Relaxed structures: amorphous SiO2/HfO2 with an oxide layer of 75% Gd and 25% Y

Each slab has the added oxide between SiO2 below and HfO2 above. Learned potentials melted, quenched and relaxed it. DFT then relaxed only its middle, for up to 12 steps.

A slab (Gd6Hf24O108Si24Y2), relaxed in r2SCAN:
164
Lattice="10.5 0 0 0 10.5 0 0 0 30" pbc="T T F"
O 4.485 0.013 5.085
O 4.401 7.62 5.148
O 4.502 2.638 5.631
O 2.312 8.982 5.725
Si 3.951 9.093 5.684
O 3.802 5.15 5.827
Si 5.057 1.201 6.082
O 6.688 1.162 6.247
Si 4.222 6.594 6.428
O 2.048 3.235 6.459
Si 3.596 3.694 6.476
O 0.42 6.954 6.862
Si 1.615 8.083 6.934
O 8.996 0.065 7.134
O 10.227 4.294 7.085
O 4.698 9.013 7.148
O 5.656 6.439 7.171
O 2.917 7.122 7.343
O 8.428 6.353 7.36
Si 7.608 0.792 7.563
O 4.47 0.941 7.599
Si 0.862 3.185 7.559
Si 9.959 5.845 7.601
O 0.477 1.61 7.742
O 0.916 9.347 7.735
Si 10.395 0.1 7.996
O 4.059 3.789 8.023
Si 6.963 6.134 8.063
Si 5.059 10.08 8.295
O 8.03 2.126 8.434
O 6.933 4.547 8.353
O 6.671 10.283 8.462
O 1.39 3.783 8.986
O 10.41 5.924 9.166
Si 7.694 3.44 9.294
O 6.739 7.022 9.395
Si 3.468 3.43 9.505
O 10.159 0.041 9.609
O 4.472 9.811 9.75
O 9.182 3.823 9.799
Si 0.131 4.519 9.965
O 3.097 2.062 10.171
O 8.271 8.931 10.191
O 6.716 3.141 10.532
O 4.353 4.295 10.54
Si 7.278 7.79 10.709
Si 9.585 9.624 10.805
O 0.049 8.393 11.242
Si 4.64 9.331 11.278
O 0.762 4.416 11.361
Si 5.615 3.816 11.534
O 3.573 8.131 11.464
O 6.089 8.578 11.543
O 8.01 6.797 11.714
O 9.255 0.008 12.114
O 6.181 5.127 12.256
Gd 3.082 1.954 12.424
O 1.767 6.622 12.48
O 4.459 10.363 12.496
O 5.197 2.727 12.638
Si 0.544 7.752 12.635
Si 7.588 5.71 12.882
Si 2.859 7.799 12.866
O 2.868 4.102 13.136
O 8.721 4.631 13.108
O 1.044 1.976 13.272
O 1.627 8.865 13.256
Gd 0.393 4.506 13.446
Si 8.656 0.024 13.63
O 10.035 7.005 13.599
O 7.449 1.023 13.822
O 3.824 7.614 14.13
O 8.052 9.081 14.062
O 7.137 6.543 14.228
Gd 5.822 8.929 14.166
O 9.931 0.242 14.669
Si 0.509 1.507 14.707
Si 3.182 4.246 14.705
Gd 5.918 2.152 14.798
O 3.571 2.667 15.038
O 10.21 2.852 15.214
O 1.826 5.035 15.26
O 4.272 5.267 15.408
Gd 8.941 7.545 15.398
O 7.225 3.697 15.563
O 5.183 0.036 15.679
O 1.665 0.908 15.691
Hf 2.723 6.856 15.988
O 0.841 7.509 16.038
Y 6.323 5.598 16.201
O 6.202 7.937 16.293
O 8.804 5.586 16.525
Hf 8.925 3.511 16.632
O 3.312 8.695 16.678
Hf 3.372 1.63 16.876
Gd 0.828 9.658 17.019
O 5.209 2.485 17.051
Hf 5.103 9.272 17.301
O 9.851 1.431 17.644
O 2.612 3.146 17.739
O 9.483 8.355 17.659
O 10.451 4.069 17.893
Y 0.093 6.207 17.883
O 2.444 6.284 17.86
O 7.687 2.897 18.136
O 1.901 0.743 18.215
O 5.686 5.087 18.282
O 4.38 0.451 18.453
O 7.205 9.974 18.605
Hf 0.977 2.598 18.731
Hf 5.735 3.152 18.831
O 1.665 8.705 18.915
Hf 8.534 1.288 19.117
O 7.775 6.689 19.291
O 4.704 8.637 19.25
Hf 8.481 8.522 19.407
Hf 2.826 10.147 19.67
Hf 2.54 6.989 19.76
O 6.593 1.628 20.043
O 0.662 6.353 20.047
O 9.793 2.418 20.13
Hf 6.118 5.957 20.126
O 9.444 10.211 20.202
Hf 5.885 10.203 20.258
O 1.587 3.673 20.384
O 4.014 5.774 20.414
O 4.335 2.947 20.594
O 6.59 4.158 20.583
O 1.658 0.89 20.837
O 6.979 8.731 20.966
O 4.171 0.142 21.168
O 2.88 8.358 21.197
O 9.405 7.883 21.251
Hf 3.174 4.308 21.655
Hf 0.406 2.685 21.776
Hf 5.823 2.609 21.991
Hf 0.05 6.254 22.052
O 6.352 6.477 22.107
Hf 10.355 9.668 22.068
O 6.574 0.58 22.208
O 2.029 5.951 22.353
Hf 2.932 0.86 22.588
O 10.122 4.284 22.634
O 10.081 1.116 22.73
Hf 7.795 7.903 22.669
O 2.18 2.788 22.76
O 7.602 2.991 22.925
O 4.814 4.412 22.862
O 1.647 9.915 22.891
O 0.56 7.826 23.139
Hf 2.652 7.984 23.143
O 8.737 9.582 23.286
O 4.649 1.602 23.412
O 8.858 6.325 23.375
Hf 8.37 1.241 23.846
O 3.768 9.716 23.843
Hf 5.688 10.167 23.825
Hf 5.456 6.125 23.885
O 6.254 8.195 23.995
Hf 8.494 4.367 24.06
O 3.702 6.856 24.387
O 6.84 5.126 24.859
O 6.928 0.548 25.015
O 9.093 2.712 24.965

A slab (Gd6Hf24O108Si24Y2), relaxed in r2SCAN:
164
Lattice="10.5 0 0 0 10.5 0 0 0 29" pbc="T T F"
O 0.985 2.749 5.08
O 1.237 5.369 5.207
O 4.037 5.784 5.278
O 2.299 7.861 5.432
O 2.121 0.061 5.454
O 10.129 0.573 5.455
O 9.185 4.072 5.663
Si 1.067 1.28 5.789
O 7.373 2.01 5.842
Si 0.334 4.105 5.777
O 6.572 4.59 5.766
Si 2.515 6.272 5.755
O 6.233 7.219 5.826
O 8.583 8.67 5.76
Si 5.492 5.781 6.092
Si 7.741 3.559 6.294
Si 1.964 9.177 6.329
O 6.373 9.893 6.299
Si 9.562 9.841 6.368
Si 7.108 8.425 6.458
Si 7.122 0.737 6.857
O 0.416 9.106 6.879
O 8.574 0.166 7.384
O 1.441 1.63 7.358
O 0.587 4.054 7.378
O 2.531 6.176 7.373
O 5.068 5.57 7.652
O 2.905 9.26 7.655
O 7.752 3.458 7.949
O 3.155 3.699 7.923
O 7.347 8.009 8.018
O 6.284 1.317 8.114
Si 1.657 3.068 8.095
Si 3.575 5.255 8.207
Si 6.915 2.555 8.979
Si 2.635 9.257 9.286
Si 7.452 8.209 9.607
O 1.238 3.073 9.665
O 1.14 8.668 9.661
O 3.593 5.458 9.774
O 5.978 3.447 9.878
O 2.678 0.244 9.959
O 9.007 7.845 10.017
O 3.826 8.417 10.001
O 7.957 1.827 10.072
O 7.259 9.758 10.071
O 6.254 7.369 10.336
Si 10.281 8.744 10.542
O 9.74 10.29 10.672
Si 8.217 0.372 10.772
Si 4.866 7.835 11.117
Si 1.383 3.332 11.247
O 4.772 1.236 11.323
Si 3.239 0.859 11.353
Si 3.564 5.192 11.357
O 1.989 4.802 11.651
O 2.337 2.162 11.831
Gd 6.243 2.661 11.847
O 4.062 6.633 11.927
O 0.128 8.17 12.033
O 10.493 3.312 12.078
O 4.351 4.033 12.122
O 7.713 0.642 12.293
O 5.319 8.796 12.301
O 2.958 10.343 12.617
O 9.769 5.791 12.773
Si 9.884 7.347 13.207
Si 9.904 4.254 13.257
O 8.367 3.696 13.379
Gd 6.746 9.62 13.546
O 8.477 8.008 13.707
O 5.92 3.669 13.931
Si 3.608 0.13 14.081
O 5.107 0.769 14.149
Gd 3.833 3.2 14.27
Si 7.328 3.85 14.628
O 0.269 7.389 14.597
O 0.187 4.136 14.684
O 2.661 1.242 14.874
O 3.627 9.229 14.903
Y 2.395 7.352 15.228
O 2.809 4.878 15.396
O 7.546 5.158 15.573
O 7.568 2.673 15.727
O 9.641 10.016 15.818
O 6.914 9.2 15.909
Gd 8.963 7.977 15.962
Gd 1.141 0.406 16.403
O 4.3 7.13 16.414
O 4.815 3.423 16.512
Hf 0.977 4.352 16.517
Gd 8 0.655 16.687
Y 4.805 9.259 16.825
O 1.886 8.816 16.854
Hf 4.089 5.323 17.123
O 0.648 2.503 17.18
O 1.697 6.176 17.195
Hf 7.796 4.108 17.329
O 9.633 5.106 17.346
O 5.764 0.651 17.717
O 2.996 0.92 17.88
O 8.684 2.423 17.851
O 2.758 3.864 17.945
Hf 4.392 2.356 18.133
O 6.038 5.258 18.074
O 10.116 7.725 18.255
O 10.209 0.242 18.42
Hf 2.07 7.739 18.537
O 6.371 2.753 18.858
O 3.731 8.943 18.888
O 7.816 9.795 18.939
O 3.536 6.209 18.989
Hf 10.203 2.175 19.076
Hf 9.798 5.846 19.349
O 0.526 4.099 19.475
O 8.19 4.587 19.459
Hf 6.658 0.774 19.589
Hf 9.662 9.136 19.586
Hf 2.782 0.059 19.69
Hf 2.472 4.714 19.782
O 1.269 9.175 19.832
O 4.32 3.782 19.901
Hf 6.229 4.46 19.858
O 4.625 1.14 20.093
O 1.197 6.493 20.097
O 1.391 1.569 20.159
O 8.362 1.632 20.219
O 8.538 7.225 20.187
O 2.958 0.265 21.743
O 6.467 0.268 21.741
O 9.969 0.268 21.736
O 2.956 5.517 21.745
O 6.466 5.522 21.741
O 9.963 5.521 21.747
O 2.961 2.789 21.943
O 6.464 2.793 21.933
O 9.962 2.795 21.934
O 2.971 8.042 21.94
O 6.471 8.045 21.931
O 9.974 8.043 21.939
Hf 1.21 1.675 22.226
Hf 4.714 1.677 22.228
Hf 8.215 1.677 22.222
Hf 1.22 6.925 22.233
Hf 4.72 6.928 22.226
Hf 8.22 6.928 22.227
Hf 2.962 4.26 23.328
Hf 6.465 4.262 23.322
Hf 9.963 4.261 23.328
Hf 2.971 9.511 23.328
Hf 6.473 9.51 23.323
Hf 9.973 9.513 23.324
O 1.215 0.299 23.697
O 4.717 0.302 23.696
O 8.224 0.302 23.692
O 1.214 5.55 23.705
O 4.713 5.552 23.694
O 8.211 5.554 23.7
O 1.208 3.108 23.755
O 4.716 3.112 23.753
O 8.212 3.111 23.751
O 1.225 8.358 23.76
O 4.726 8.36 23.755
O 8.22 8.361 23.753

A slab (Gd6Hf24O108Si24Y2), relaxed in r2SCAN:
164
Lattice="10.5 0 0 0 10.5 0 0 0 29" pbc="T T F"
O 3.092 10.142 5.137
O 5.09 1.649 5.154
O 2.459 2.173 5.17
O 7.808 2.2 5.419
O 2.63 7.328 5.444
Si 3.602 1.123 5.639
O 10.441 2.784 5.734
O 6.095 4.151 5.681
O 2.141 4.635 5.827
O 9.418 0.23 5.897
Si 6.279 2.517 5.871
O 0.182 6.115 5.889
Si 3.26 8.761 5.987
Si 1.507 3.139 6.066
Si 9.194 1.832 6.195
Si 1.749 6.162 6.22
O 4.846 8.746 6.21
O 8.343 5.433 6.326
O 9.32 8.074 6.454
O 6.265 6.781 6.626
Si 6.777 5.261 6.671
O 7.219 9.412 6.749
Si 9.443 6.507 6.825
Si 8.832 9.543 6.85
Si 6.088 8.315 7.116
O 3.617 1.126 7.27
O 6.202 2.205 7.47
O 2.619 8.9 7.465
O 1.699 2.822 7.661
O 8.988 1.961 7.82
O 1.749 6.509 7.827
O 6.53 4.688 8.171
Si 3.077 2.262 8.297
O 9.324 9.931 8.349
O 4.138 3.494 8.397
Si 5.746 3.326 8.548
O 9.465 6.393 8.457
Si 2.61 7.685 8.539
O 5.972 8.357 8.749
O 3.969 6.852 8.853
Si 9.035 0.876 9.05
O 7.543 0.729 9.739
O 3.059 1.442 9.688
Si 4.845 7.964 9.777
O 1.77 8.014 9.865
Si 9.287 6.021 10.041
O 10.059 1.37 10.147
O 6.114 2.925 10.053
O 3.936 9.306 10.055
O 7.733 6.349 10.403
Si 3.721 0.32 10.647
Si 6.595 1.535 10.752
O 9.762 4.639 10.757
O 10.174 7.025 11.045
O 5.235 0.712 11.103
O 5.437 7.454 11.167
Si 0.984 7.98 11.248
O 0.44 9.456 11.586
Si 6.81 6.72 11.678
Gd 9.687 2.615 11.837
O 2.643 0.318 11.872
O 7.415 2.043 12.063
O 6.325 5.465 12.523
O 1.765 7.306 12.519
Si 1.179 0.017 12.563
O 7.666 7.783 12.58
O 4.252 2.586 12.845
O 1.536 3.678 12.775
Gd 0.191 5.545 12.958
O 0.192 1.144 13.122
Gd 6.432 3.584 13.409
Si 2.812 3.158 13.594
O 9.039 3.989 13.637
O 4.511 10.159 13.781
Si 4.306 1.256 13.951
O 1.508 9.754 13.95
Si 8.115 8.088 14.102
Y 3.104 8.422 14.338
O 2.787 1.716 14.462
O 9.409 7.115 14.45
O 8.389 9.649 14.459
O 3.355 4.263 14.63
O 5.639 1.667 14.819
O 6.78 7.781 15.036
O 1.02 5.629 15.107
O 6.853 4.68 15.368
Gd 6.223 10.093 15.531
Gd 10.438 10.299 15.474
O 4.107 6.6 15.693
Gd 8.832 3.774 15.79
O 1.485 8.4 15.991
Hf 2.669 5.278 16.173
Hf 6.011 6.253 16.174
O 4.192 9.291 16.205
O 9.054 1.543 16.314
Hf 10.478 6.983 16.284
O 9.284 8.574 16.808
O 9.62 5.299 17.15
O 1.285 0.053 17.543
O 2.574 3.907 17.557
O 1.535 6.552 17.599
Hf 2.885 9.138 17.62
O 6.753 0.168 17.735
O 5.564 5.202 17.826
O 6.705 7.422 17.796
O 7.762 3.438 18.029
Hf 8.363 1.468 18.18
Hf 8.329 8.461 18.541
O 3.699 7.584 18.774
O 3.915 10.318 18.799
O 10 2.271 19.032
O 9.242 10.246 18.994
O 9.704 7.102 19.128
O 4.645 2.403 19.161
Y 9.389 4.513 19.205
Hf 0.651 0.514 19.342
Hf 6.088 3.784 19.28
Hf 5.612 0.332 19.439
Hf 2.996 3.607 19.404
Hf 5.366 6.773 19.352
Hf 1.181 7.096 19.456
O 1.556 9.041 19.792
O 7.048 1.864 19.91
O 4.428 5.047 19.901
O 6.744 8.957 19.899
O 1.963 1.945 19.965
O 1.636 5.228 19.962
O 7.247 5.372 19.969
O 0.473 0.172 21.559
O 5.722 0.167 21.571
O 0.468 3.667 21.56
O 5.718 3.661 21.573
O 0.47 7.169 21.561
O 5.72 7.157 21.573
O 3.002 0.166 21.755
O 8.251 0.164 21.765
O 2.998 3.671 21.757
O 8.245 3.662 21.773
O 3 7.169 21.757
O 8.248 7.164 21.768
Hf 1.885 1.918 22.038
Hf 1.884 5.419 22.041
Hf 1.885 8.918 22.041
Hf 7.134 1.912 22.06
Hf 7.134 5.413 22.059
Hf 7.137 8.914 22.055
Hf 4.468 0.165 23.152
Hf 9.726 0.165 23.15
Hf 4.467 3.666 23.154
Hf 9.726 3.663 23.152
Hf 4.467 7.165 23.154
Hf 9.724 7.165 23.151
O 0.521 1.918 23.517
O 5.764 1.912 23.532
O 0.52 5.416 23.518
O 5.764 5.41 23.532
O 0.519 8.92 23.516
O 5.763 8.914 23.522
O 3.321 1.917 23.568
O 8.578 1.912 23.585
O 3.321 5.419 23.573
O 8.579 5.416 23.581
O 3.32 8.917 23.576
O 8.578 8.916 23.581

A slab (Gd6Hf24O108Si24Y2), relaxed in r2SCAN:
164
Lattice="10.5 0 0 0 10.5 0 0 0 29" pbc="T T F"
O 4.387 8.602 5.164
O 2.157 7.042 5.304
O 7.006 9.18 5.329
O 1.742 9.541 5.382
O 4.971 0.527 5.574
O 9.665 8.575 5.591
Si 2.89 8.423 5.739
Si 5.517 9.542 5.881
O 5.868 2.868 6.019
O 2.182 4.626 6.043
O 10.315 5.756 5.984
O 10.125 0.453 6.112
O 7.888 6.806 6.088
O 8.047 4.34 6.188
Si 8.16 8.385 6.163
Si 0.329 9.527 6.202
O 3.144 2.26 6.327
Si 1.388 6 6.281
Si 4.702 1.822 6.485
O 0.4 2.81 6.502
Si 8.85 5.644 6.652
Si 1.938 3.24 6.806
Si 7.188 3.207 6.91
Si 9.874 1.693 7.083
O 8.286 2.009 7.066
O 3.113 8.473 7.356
O 5.635 9.435 7.494
O 0.643 9.047 7.739
O 1.496 6.551 7.813
O 8.072 8.752 7.757
O 4.987 1.571 8.078
O 8.966 5.626 8.276
Si 1.843 8.073 8.28
O 1.97 3.516 8.391
O 6.578 3.609 8.38
O 10.328 1.296 8.568
Si 6.776 9.222 8.621
Si 5.518 2.667 9.143
O 7.255 10.489 9.541
O 6.135 8.12 9.627
O 4.296 3.553 9.672
Si 2.684 3.255 9.809
Si 0.749 1.241 9.899
O 2.355 1.606 9.886
Si 8.735 5.293 9.851
O 1.883 8.14 9.878
O 7.31 5.904 10.325
O 8.679 3.755 10.39
O 6.12 2.095 10.525
O 0.509 10.286 10.465
O 10.014 5.928 10.571
Si 6.268 7.028 10.829
Si 7.115 0.857 10.913
O 0.28 2.321 10.996
O 2.314 4.172 11.027
Si 1.03 8.916 11.074
O 4.939 6.303 11.375
O 8.421 1.514 11.571
Si 9.365 2.87 11.596
O 10.221 8.178 11.646
Si 10.104 6.593 12.049
O 6.302 10.496 12.014
O 6.93 7.84 12.105
O 2.133 9.072 12.215
Gd 4.949 4.074 12.251
O 3.785 2.339 12.572
Y 3.077 7.052 12.768
Gd 3.461 0.232 12.945
O 9.897 3.586 12.928
O 0.941 6.147 12.853
Si 6.265 9.11 12.895
Y 1.773 3.28 12.959
O 8.864 6.176 12.984
O 4.71 8.78 13.063
O 3.441 4.984 13.425
O 1.546 1.112 13.774
O 7.12 9.264 14.248
O 8.083 1.875 14.434
O 5.865 4.307 14.391
Gd 7.246 6.582 14.587
Gd 10.175 5.264 14.712
O 2.819 7.25 14.876
O 3.314 10.094 15.016
O 1.607 4.041 15.109
O 9.254 7.252 15.334
Hf 1.419 0.146 15.492
Hf 7.805 0.294 15.5
O 8.239 4.761 15.513
O 5.343 7.07 15.536
Hf 7.05 3.203 15.552
Gd 3.852 5.384 15.591
O 10.009 9.814 15.576
O 6.098 1.243 15.929
Hf 3.946 8.479 16.139
Si 9.445 8.462 16.367
O 1.435 1.751 16.545
Si 1.517 3.343 16.576
O 8.006 8.989 16.948
O 8.516 1.476 17.051
O 2.264 9.562 17.182
O 2.927 3.804 17.306
O 0.206 3.974 17.276
O 3.344 6.994 17.408
O 6.349 3.585 17.482
O 10.441 7.93 17.501
O 5.274 9.362 17.464
Gd 5.504 1.132 18.042
O 6.643 6.486 18.385
O 3.349 1.268 18.746
Hf 6.644 8.46 18.744
O 0.228 0.27 18.827
Hf 8.884 0.978 18.847
O 7.151 0.073 19.031
Hf 2.048 10.22 18.968
Hf 6.406 4.707 19.11
Hf 10.363 4.186 19.25
O 4.408 5.141 19.193
O 9.089 5.64 19.152
Hf 3.309 3.311 19.254
Hf 3.221 6.779 19.295
Hf 10.228 7.267 19.297
O 1.314 5.74 19.376
O 8.746 2.831 19.644
O 8.521 8.215 19.749
O 1.663 8.273 19.739
O 5.198 2.841 19.768
O 1.438 2.946 19.807
O 4.848 7.995 19.77
O 3.243 4.287 21.409
O 6.745 4.284 21.408
O 10.243 4.287 21.407
O 3.25 9.533 21.404
O 6.744 9.536 21.406
O 10.251 9.538 21.403
O 3.246 1.759 21.594
O 6.742 1.759 21.599
O 10.244 1.761 21.601
O 3.244 7.008 21.605
O 6.748 7.006 21.596
O 10.24 7.01 21.602
Hf 1.495 2.877 21.887
Hf 4.993 2.878 21.889
Hf 8.492 2.876 21.889
Hf 1.493 8.124 21.887
Hf 4.997 8.124 21.888
Hf 8.493 8.126 21.887
Hf 3.246 0.289 22.985
Hf 6.743 0.291 22.99
Hf 10.245 0.289 22.987
Hf 3.241 5.538 22.994
Hf 6.744 5.54 22.991
Hf 10.239 5.539 22.992
O 1.498 1.435 23.411
O 4.992 1.439 23.417
O 8.492 1.439 23.416
O 1.491 4.243 23.363
O 4.991 4.246 23.364
O 8.492 4.246 23.363
O 1.488 6.685 23.417
O 4.997 6.688 23.415
O 8.49 6.691 23.422
O 1.498 9.493 23.358
O 4.997 9.496 23.36
O 8.498 9.499 23.355

A slab (Gd6Hf24O108Si24Y2), relaxed in r2SCAN:
164
Lattice="10.5 0 0 0 10.5 0 0 0 29" pbc="T T F"
O 2.104 0.169 5.326
O 1.002 2.716 5.264
O 2.278 7.878 5.285
O 9.487 4.816 5.381
O 1.642 5.239 5.392
O 3.65 2.209 5.529
O 10.461 9.365 5.588
Si 0.465 4.179 5.806
Si 2.14 1.703 5.878
Si 1.547 9.244 5.867
O 7.857 9.764 5.934
O 6.905 5.936 6.029
O 4.192 6.049 5.971
Si 2.596 6.413 5.99
O 9.032 7.354 5.971
O 5.622 3.816 6.128
Si 8.516 5.862 6.242
O 6.033 1.217 6.3
Si 9.152 8.893 6.4
Si 4.952 2.414 6.476
Si 5.515 5.344 6.643
Si 6.982 0.121 7.003
O 0.287 3.91 7.396
O 2.01 1.713 7.514
O 2.138 6.531 7.545
O 1.738 9.137 7.471
O 8.753 5.523 7.806
O 6.092 9.52 7.832
O 8.085 0.843 7.986
O 4.447 2.524 8.027
O 9.304 9.105 8.035
O 5.449 5.414 8.279
O 3.814 0.083 8.394
Si 2.284 7.912 8.368
Si 9.769 4.477 8.496
Si 3.244 1.565 8.557
O 3.886 8.082 8.616
Si 4.805 9.402 8.803
O 9.013 3.195 9.132
Si 8.907 10.296 9.06
O 10.486 5.359 9.599
O 10.275 0.275 9.843
Si 5.72 5.277 9.845
O 1.634 7.462 9.802
O 2.947 2.353 9.973
O 7.111 4.562 10.145
O 7.95 9.716 10.2
Si 7.884 3.155 10.28
O 4.856 9.691 10.436
O 6.905 1.918 10.461
O 4.534 4.436 10.515
Si 1.012 6.122 10.552
O 5.913 6.739 10.604
Si 3.178 3.672 10.942
O 2.213 10.386 10.915
O 2.032 4.86 10.96
Si 0.674 0.48 11.189
Y 6.743 0.096 11.606
O 0.721 2.022 11.565
Si 3.593 9.859 11.565
O 8.717 3.28 11.715
O 0.264 6.591 11.874
Si 6.125 7.096 12.156
O 3.26 3.242 12.52
O 3.398 8.602 12.521
O 0.082 10.165 12.534
O 4.46 0.38 12.606
O 6.1 8.611 12.595
O 5.053 6.101 13.017
Si 7.964 2.934 13.089
O 7.403 6.382 13.056
Gd 0.805 3.342 13.181
O 6.563 3.857 13.185
O 7.243 1.504 13.344
Si 6.353 5.351 13.799
Gd 4.887 2.219 13.89
Gd 0.085 7.135 13.9
O 9.062 3.226 14.228
Hf 4.58 9.297 14.165
Si 0.263 10.45 14.165
O 1.095 1.359 14.343
O 1.3 5.421 14.262
Gd 3.397 5.708 14.665
O 1.03 9.097 14.773
O 9.316 10.472 14.927
O 6.26 9.668 15.015
O 3.535 3.397 15.229
O 3.63 7.88 15.182
O 5.873 5.216 15.288
O 3.505 0.078 15.406
O 9.374 6.902 15.816
Y 8.246 1.821 15.883
O 6.037 2.458 15.908
Gd 7.921 8.885 16.132
Gd 2.163 1.826 16.34
Hf 2.473 9.012 16.441
O 10.485 2.228 16.677
Hf 4.86 3.839 16.795
O 3.881 5.725 16.821
O 1.43 10.486 17.327
O 7.993 0.289 17.468
O 1.331 7.676 17.516
Hf 10.151 6.566 17.608
O 6.645 7.893 17.696
O 0.819 4.832 17.793
O 8.404 3.773 17.891
O 3.323 3.271 18.005
O 9.355 8.465 17.967
O 5.918 4.908 18.068
O 3.688 8.476 18.059
Hf 4.995 6.787 18.154
Hf 10.199 3.167 18.318
Hf 10.245 10.214 18.592
O 8.755 6.198 19.057
O 9.494 1.507 19.184
Hf 2.295 4.606 19.285
Hf 7.348 4.659 19.378
Hf 7.753 8.109 19.44
Hf 7.516 0.848 19.46
O 3.589 6.244 19.511
Hf 2.274 7.881 19.456
O 6.658 2.73 19.812
O 1.071 3.122 19.829
O 1.062 6.323 19.848
O 1.103 9.522 19.835
O 6.365 9.741 19.839
O 6.329 6.486 19.901
O 8.838 9.768 19.965
O 2.329 1.046 21.528
O 7.576 1.042 21.516
O 2.332 4.544 21.534
O 7.579 4.549 21.518
O 2.329 8.039 21.527
O 7.577 8.041 21.522
O 5.049 1.035 21.716
O 10.304 1.045 21.717
O 5.054 4.538 21.725
O 10.305 4.541 21.722
O 5.052 8.035 21.722
O 10.303 8.043 21.716
Hf 0.922 2.793 22.016
Hf 6.165 2.787 22
Hf 0.923 6.292 22.013
Hf 6.171 6.288 22.01
Hf 0.92 9.792 22.007
Hf 6.166 9.787 22.005
Hf 3.585 1.034 23.113
Hf 8.832 1.042 23.101
Hf 3.588 4.535 23.118
Hf 8.832 4.541 23.105
Hf 3.584 8.034 23.113
Hf 8.835 8.042 23.104
O 2.293 2.787 23.491
O 4.736 2.781 23.535
O 7.54 2.794 23.467
O 9.98 2.79 23.537
O 2.292 6.294 23.49
O 4.736 6.284 23.54
O 7.542 6.293 23.483
O 9.982 6.294 23.531
O 2.293 9.791 23.479
O 4.736 9.784 23.538
O 7.541 9.798 23.474
O 9.982 9.792 23.53

A slab (Gd6Hf24O108Si24Y2), relaxed in r2SCAN:
164
Lattice="10.5 0 0 0 10.5 0 0 0 29" pbc="T T F"
O 3.56 4.599 5.028
O 1.228 3.155 5.231
O 6.222 5.467 5.282
O 5.62 2.829 5.354
O 1.014 5.761 5.381
O 0.452 0.403 5.625
O 6.392 0.08 5.739
Si 5.069 4.354 5.674
Si 2.032 4.522 5.679
O 8.871 6.285 5.696
O 6.923 8.059 5.803
O 0.21 8.219 5.886
Si 7.275 6.494 6.037
Si 0.953 1.858 6.192
Si 10.4 6.647 6.182
Si 6.131 1.59 6.306
Si 7.186 9.444 6.618
Si 10.399 9.663 6.558
O 8.786 9.761 6.728
O 2.431 1.623 6.801
O 7.603 1.926 6.865
O 10.278 2.245 7.246
O 4.848 4.446 7.281
O 2.263 4.556 7.291
O 5.017 1.381 7.459
O 8.531 4.134 7.621
O 7.056 6.276 7.628
Si 8.781 2.547 7.753
O 0.083 6.417 7.792
Si 3.51 1.493 7.993
O 0.661 9.747 8.004
O 6.623 9.384 8.153
Si 3.548 4.322 8.25
Si 7.683 5.137 8.559
O 3.064 0.186 8.803
O 3.448 2.837 8.898
Si 0.516 7.256 9.189
Si 1.657 9.929 9.212
O 8.99 2.032 9.293
O 6.598 4.095 9.277
O 3.692 5.419 9.411
O 9.603 8.025 9.499
O 1.791 8.305 9.467
Si 6.868 9.516 9.785
O 8.382 5.739 9.858
O 8.327 10.232 10.025
O 0.623 0.32 10.141
Si 9.522 0.79 10.227
O 0.689 6.253 10.448
O 7.115 7.982 10.41
Si 8.539 7.245 10.454
Si 6.256 3.614 10.747
O 5.711 10.049 10.728
Si 3.814 5.415 11.054
O 5.083 4.386 11.419
O 6.988 2.505 11.503
O 2.542 4.523 11.511
O 4.174 6.808 11.694
O 9.526 1.179 11.81
O 9.15 7.057 11.93
Si 0.24 6.651 11.988
O 0.997 7.988 12.485
Gd 5.149 8.653 12.459
O 1.079 2.647 12.721
Si 1.632 4.195 12.804
O 0.386 5.274 12.809
O 3.241 9.459 12.979
Si 0.082 1.411 13.064
Y 7.498 1.302 13.306
O 0.954 0.07 13.491
Si 1.776 9.049 13.469
O 6.911 9.761 13.595
O 2.484 4.467 14.101
O 9.494 1.732 14.195
O 6.889 2.356 14.941
O 5.538 8.229 14.985
O 1.765 8.408 14.953
Si 6.975 9.077 15.132
O 8.312 8.164 15.265
Gd 1.965 1.003 15.751
O 0.645 2.862 16
Hf 2.02 4.334 16.033
O 3.335 2.703 16.095
Gd 8.881 3.064 16.09
Gd 5.415 3.454 16.121
O 7.329 4.633 16.225
Y 3.802 7.909 16.269
Gd 10.184 8.066 16.274
O 7.056 10.227 16.282
O 3.694 5.564 16.441
O 0.547 5.767 16.442
O 0.449 10.188 16.636
O 3.384 10.06 16.698
O 5.574 1.735 18.04
O 8.925 1.677 18.032
O 9.242 4.28 18.115
Gd 7.308 5.597 18.148
O 5.259 7.038 18.107
O 9.274 6.982 18.139
O 2.192 7.093 18.142
O 2.044 4.347 18.192
O 5.394 4.345 18.198
O 8.96 9.572 18.189
Hf 7.239 0.195 18.303
O 1.977 1.344 18.277
O 5.523 9.653 18.31
Hf 0.053 0.373 18.433
Hf 3.949 0.408 18.407
Hf 0.283 5.517 18.491
Hf 3.788 5.543 18.558
O 0.439 9.302 19.645
Hf 2.032 2.888 19.748
Hf 5.583 2.97 19.746
Hf 9.006 2.975 19.739
Hf 5.543 8.214 19.737
Hf 8.978 8.204 19.745
O 3.568 9.362 19.695
Hf 2.039 8.113 19.83
O 7.314 4.058 19.866
O 7.286 9.355 19.928
O 0.331 4.034 19.994
O 3.739 4.043 20.004
O 7.275 1.529 20.113
O 7.285 6.904 20.133
O 0.183 1.541 20.176
O 3.842 1.557 20.165
O 0.325 6.772 20.197
O 3.797 6.802 20.237
O 2.034 2.687 21.846
O 5.537 2.691 21.843
O 9.028 2.694 21.847
O 2.05 7.936 21.839
O 5.543 7.94 21.839
O 9.036 7.941 21.845
O 2.039 0.161 22.035
O 5.543 0.164 22.034
O 9.041 0.164 22.037
O 2.042 5.409 22.038
O 5.542 5.412 22.041
O 9.042 5.415 22.048
Hf 0.29 1.277 22.328
Hf 3.79 1.278 22.323
Hf 7.29 1.283 22.326
Hf 0.295 6.525 22.328
Hf 3.794 6.527 22.325
Hf 7.291 6.531 22.331
Hf 2.04 3.941 23.431
Hf 5.539 3.941 23.431
Hf 9.038 3.942 23.435
Hf 2.045 9.189 23.424
Hf 5.543 9.193 23.423
Hf 9.042 9.194 23.428
O 0.284 2.645 23.801
O 3.789 2.647 23.798
O 7.283 2.649 23.803
O 0.299 7.896 23.795
O 3.798 7.898 23.796
O 7.288 7.9 23.803
O 3.791 10.34 23.848
O 0.294 5.087 23.861
O 3.788 5.091 23.856
O 7.289 5.092 23.86
O 0.292 10.336 23.854
O 7.294 10.343 23.851
